Relaxed surfaces of NiNb4S8 (P63/mmc)

Miller indices refer to the conventional cell with roughly a = 6.7 Å, c = 12.0 Å. A slab's termination, or an adsorbate's site, needn't be the most stable one. Unless it was free, the lattice is the bulk crystal's, which may come from another functional.

A (0001) slab (8 Nb, 2 Ni and 16 S atoms, net moment 1.6 μB), relaxed in RPBE with the first 14 atoms held:
26
Lattice="6.7435 0 0 -3.3718 5.8401 0 0 0 25.5638" pbc="T T F"
Ni 0 0 6.605
S 1.705 0.985 7.617
S 5.038 0.985 7.617
S 0 3.893 7.58
S 3.372 3.871 7.617
Nb 0 0 9.201
Nb -1.622 2.957 9.201
Nb 1.622 2.957 9.201
Nb 0 5.766 9.201
S 1.682 0.971 10.757
S 5.061 0.971 10.757
S 0 3.893 10.803
S 3.372 3.898 10.757
Ni 0 0 12.261
S 3.372 1.947 13.724
S 0 1.929 13.756
S -1.702 4.876 13.756
S 1.702 4.876 13.756
Nb 3.372 0.052 15.303
Nb 1.731 2.894 15.303
Nb 5.013 2.894 15.303
Nb 0 0 15.363
S 3.372 1.947 16.912
S 0 1.962 16.866
S -1.673 4.859 16.866
S 1.673 4.859 16.866

A (0001) slab with OH added as an adsorbate (1 H, 8 Nb, 2 Ni, 1 O and 16 S atoms, net moment 2.8 μB), relaxed in RPBE with the first 17 atoms held:
28
Lattice="6.7435 0 0 -3.3718 5.8401 0 0 0 25.5638" pbc="T T F"
S 3.372 1.947 6.142
S 0 1.961 6.192
S -1.674 4.86 6.192
S 1.674 4.86 6.192
Nb 0 0 7.701
Nb 3.372 0.055 7.753
Nb 1.733 2.893 7.753
Nb 5.01 2.893 7.753
S 0 1.943 9.299
S 3.372 1.947 9.344
S -1.689 4.869 9.299
S 1.689 4.869 9.299
Ni 0 0 10.803
S 1.682 0.971 12.307
S 5.061 0.971 12.307
S 0 3.893 12.261
S 3.372 3.898 12.307
Nb -1.62 2.967 13.861
Nb 1.62 2.958 13.867
Nb -3.368 5.838 13.863
Nb -0.007 5.759 13.861
S 1.69 0.972 15.436
S 5.05 0.978 15.413
S 3.375 3.891 15.437
S 0.002 3.892 15.487
Ni 6.727 0.012 16.669
O 6.405 0.22 18.412
H 5.611 0.703 18.695
